Relaxed surfaces of Nd5Tl2Te2 (Cmce)

Miller indices refer to the conventional cell with roughly a = 16.1 Å, b = 8.4 Å, c = 8.4 Å. A slab's termination, or an adsorbate's site, needn't be the most stable one. Unless it was free, the lattice is the bulk crystal's, which may come from another functional.

A (100) slab (20 Nd, 8 Te and 8 Tl atoms, net moment 11.7 μB), relaxed in r2SCAN+rVV10:
36
Lattice="8.3886 0 0 0 8.3576 0 0 0 29.9122" pbc="T T F"
Te 0 0 7.769
Te 4.194 4.179 7.769
Nd 2.725 1.465 8.819
Nd 6.92 2.714 8.819
Nd 1.469 5.644 8.819
Nd 5.663 6.893 8.819
Nd 0 0 10.99
Tl 5.272 1.071 10.973
Tl 1.078 3.107 10.973
Nd 4.194 4.179 10.99
Tl 7.31 5.25 10.973
Tl 3.116 7.286 10.973
Nd 2.777 1.393 13.122
Nd 6.971 2.786 13.122
Nd 1.417 5.572 13.122
Nd 5.611 6.965 13.122
Te 0 0 14.208
Te 4.194 4.179 14.208
Te 4.194 0 15.705
Te 0 4.179 15.705
Nd 6.971 1.393 16.79
Nd 2.777 2.786 16.79
Nd 5.611 5.572 16.79
Nd 1.417 6.965 16.79
Nd 4.194 0 18.922
Tl 1.078 1.071 18.939
Tl 5.272 3.107 18.939
Nd 0 4.179 18.922
Tl 3.116 5.25 18.939
Tl 7.31 7.286 18.939
Nd 6.92 1.465 21.093
Nd 2.725 2.714 21.093
Nd 5.663 5.644 21.093
Nd 1.469 6.893 21.093
Te 4.194 0 22.143
Te 0 4.179 22.143
